Relaxed structures: Fm-3m BaTe(100) on F-43m ZnS(110)

5 cells of BaTe(100) on 6 of ZnS(110), with [031] along [001]; the film is strained by +2.6% and −3.2% in the plane and +0.4% along its normal. The learned potential PET-MAD placed the film on the substrate, for up to three pairs of terminations. DFT then relaxed up to 6 Å on each side of the interface, with the rest of the substrate held and the rest of the film rigid, and the same atoms of each slab alone.

The interface (30 Ba, 60 S, 30 Te and 60 Zn atoms), relaxed in r2SCAN+rVV10:
180
Lattice="0 10.7409 0 -11.3925 0 0 0 0 51.2" pbc="T T F"
S -7.597 4.121 6.778
S -3.799 4.121 6.778
S -0.002 4.121 6.778
S -7.597 9.491 6.778
S -3.799 9.491 6.778
S -0.002 9.491 6.778
Zn -9.497 3.067 7.344
Zn -5.699 3.067 7.344
Zn -1.902 3.067 7.344
Zn -9.497 8.438 7.344
Zn -5.699 8.438 7.344
Zn -1.902 8.438 7.344
Zn -11.391 5.366 8.719
Zn -7.593 5.366 8.719
Zn -3.796 5.366 8.719
Zn -11.391 10.737 8.719
Zn -7.593 10.737 8.719
Zn -3.796 10.737 8.719
S -9.493 1.343 8.82
S -5.695 1.343 8.82
S -1.898 1.343 8.82
S -9.493 6.714 8.82
S -5.695 6.714 8.82
S -1.898 6.714 8.82
Zn -9.493 2.696 10.726
Zn -5.695 2.696 10.726
Zn -1.898 2.696 10.726
S -11.391 4.047 10.677
S -7.594 4.047 10.677
S -3.796 4.047 10.677
Zn -9.493 8.066 10.726
Zn -5.695 8.066 10.726
Zn -1.898 8.066 10.726
S -11.391 9.418 10.677
S -7.594 9.418 10.677
S -3.796 9.418 10.677
Zn -7.595 0 12.597
Zn -3.797 0 12.597
Zn 0 0 12.597
S -9.494 1.343 12.597
S -5.696 1.343 12.597
S -1.899 1.343 12.597
Zn -7.595 5.37 12.597
Zn -3.797 5.37 12.597
Zn 0 5.37 12.597
S -9.494 6.713 12.597
S -5.696 6.713 12.597
S -1.899 6.713 12.597
Zn -9.494 2.685 14.496
Zn -5.696 2.685 14.496
Zn -1.899 2.685 14.496
S -7.595 4.028 14.496
S -3.797 4.028 14.496
S 0 4.028 14.496
Zn -9.494 8.056 14.496
Zn -5.696 8.056 14.496
Zn -1.899 8.056 14.496
S -7.595 9.398 14.496
S -3.797 9.398 14.496
S 0 9.398 14.496
Zn -7.595 0 16.395
Zn -3.797 0 16.395
Zn 0 0 16.395
S -9.494 1.343 16.395
S -5.696 1.343 16.395
S -1.899 1.343 16.395
Zn -7.595 5.37 16.395
Zn -3.797 5.37 16.395
Zn 0 5.37 16.395
S -9.494 6.713 16.395
S -5.696 6.713 16.395
S -1.899 6.713 16.395
Zn -9.494 2.685 18.293
Zn -5.696 2.685 18.293
Zn -1.899 2.685 18.293
S -7.595 4.028 18.293
S -3.797 4.028 18.293
S 0 4.028 18.293
Zn -9.494 8.056 18.293
Zn -5.696 8.056 18.293
Zn -1.899 8.056 18.293
S -7.595 9.398 18.293
S -3.797 9.398 18.293
S 0 9.398 18.293
Zn -7.612 0.007 20.2
Zn -0.017 0 20.154
S -9.516 1.347 20.201
S -5.695 1.315 20.166
S -1.906 1.354 20.184
Zn -11.375 5.396 20.162
Zn -7.569 5.385 20.151
Zn -3.82 5.361 20.208
S -9.472 6.723 20.183
S -1.917 6.704 20.189
S -5.679 6.751 20.213
Zn -3.793 10.71 20.256
Zn -1.896 2.794 22.014
S -7.579 3.956 22.019
S -0.077 9.285 22.008
Zn -5.672 2.583 22.104
S -3.854 4.016 22.117
S -11.334 4.068 22.074
Zn -2.077 8 22.127
Zn -9.46 8.107 22.069
Zn -5.621 8.143 22.12
S -7.57 9.401 22.085
Zn -9.471 2.616 22.192
S -3.768 9.548 22.297
Zn -11.376 0.367 23.295
Zn -7.601 5.744 23.355
Zn -0.075 5.782 23.591
S -9.43 1.179 24.005
S -5.713 1.347 24.018
S -1.679 1.657 23.979
Zn -4.047 5.321 24.041
S -2.102 6.657 24.013
S -9.497 6.794 23.999
S -5.772 6.851 24.013
Zn -7.506 10.574 24.106
Zn -3.618 0.451 24.242
Te -7.343 9.343 26.547
Ba -3.726 7.931 26.636
Te -4.704 4.694 26.672
Ba -1.407 3.723 26.815
Ba -10.691 10.367 26.848
Te -2.916 0.399 26.945
Ba -8.421 6.085 26.93
Ba -6.231 1.743 27.029
Te -9.501 2.916 27.138
Te -0.319 7.051 27.132
Te -3.873 8.095 30.294
Ba -7.244 9.23 30.349
Ba -2.704 0.554 30.404
Te -1.567 3.78 30.36
Ba -4.913 4.889 30.37
Te -8.3 6.012 30.406
Ba -0.414 7.037 30.444
Te -10.657 10.288 30.355
Te -6.093 1.689 30.465
Ba -9.537 2.791 30.475
Te -2.681 0.603 33.906
Ba -6.099 1.677 33.906
Te -9.517 2.751 33.906
Ba -1.542 3.825 33.906
Te -4.96 4.899 33.906
Ba -8.377 5.974 33.906
Te -0.403 7.048 33.906
Ba -3.82 8.122 33.906
Te -7.238 9.196 33.906
Ba -10.656 10.27 33.906
Ba -2.681 0.603 37.429
Te -6.099 1.677 37.429
Ba -9.517 2.751 37.429
Te -1.542 3.825 37.429
Ba -4.96 4.899 37.429
Te -8.377 5.974 37.429
Ba -0.403 7.048 37.429
Te -3.82 8.122 37.429
Ba -7.238 9.196 37.429
Te -10.656 10.27 37.429
Te -2.678 0.605 40.929
Te -9.514 2.753 40.929
Te -4.957 4.902 40.929
Te -0.4 7.05 40.929
Te -7.235 9.198 40.929
Ba -6.093 1.676 40.953
Ba -1.535 3.825 40.953
Ba -8.371 5.973 40.953
Ba -3.814 8.121 40.953
Ba -10.649 10.269 40.953
Ba -2.673 0.6 44.354
Te -6.089 1.675 44.441
Ba -9.508 2.748 44.354
Te -1.532 3.823 44.441
Ba -4.951 4.896 44.354
Te -8.367 5.971 44.441
Ba -0.394 7.044 44.354
Te -3.81 8.119 44.441
Ba -7.23 9.192 44.354
Te -10.646 10.268 44.441

The strained slab of Fm-3m BaTe(100) alone (30 Ba and 30 Te atoms), relaxed in r2SCAN+rVV10:
60
Lattice="0 10.7409 0 -11.3925 0 0 0 0 30.72" pbc="T T F"
Te -2.682 0.596 6.588
Te -9.517 2.745 6.588
Te -4.96 4.893 6.588
Te -0.403 7.041 6.588
Te -7.239 9.189 6.588
Ba -6.101 1.669 6.674
Ba -1.544 3.817 6.674
Ba -8.379 5.966 6.674
Ba -3.822 8.114 6.674
Ba -10.658 10.262 6.674
Ba -2.687 0.597 10.074
Te -6.104 1.672 10.098
Ba -9.522 2.745 10.074
Te -1.547 3.82 10.098
Ba -4.965 4.893 10.074
Te -8.383 5.968 10.098
Ba -0.408 7.041 10.074
Te -3.826 8.116 10.098
Ba -7.244 9.19 10.074
Te -10.661 10.265 10.098
Te -2.689 0.599 13.598
Ba -6.107 1.673 13.598
Te -9.524 2.747 13.598
Ba -1.55 3.821 13.598
Te -4.967 4.895 13.598
Ba -8.385 5.969 13.598
Te -0.41 7.043 13.598
Ba -3.828 8.117 13.598
Te -7.246 9.191 13.598
Ba -10.664 10.265 13.598
Ba -2.689 0.599 17.12
Te -6.107 1.673 17.12
Ba -9.524 2.747 17.12
Te -1.55 3.821 17.12
Ba -4.967 4.895 17.12
Te -8.385 5.969 17.12
Ba -0.41 7.043 17.12
Te -3.828 8.117 17.12
Ba -7.246 9.191 17.12
Te -10.664 10.265 17.12
Te -2.686 0.601 20.621
Ba -6.1 1.672 20.645
Te -9.522 2.749 20.621
Ba -1.543 3.82 20.645
Te -4.965 4.897 20.621
Ba -8.379 5.968 20.645
Te -0.408 7.045 20.621
Ba -3.822 8.116 20.645
Te -7.243 9.193 20.621
Ba -10.657 10.265 20.645
Ba -2.681 0.595 24.046
Ba -9.516 2.743 24.046
Ba -4.959 4.891 24.046
Ba -0.402 7.039 24.046
Ba -7.238 9.188 24.046
Te -6.097 1.67 24.133
Te -1.54 3.818 24.133
Te -8.375 5.967 24.133
Te -3.818 8.115 24.133
Te -10.654 10.263 24.133
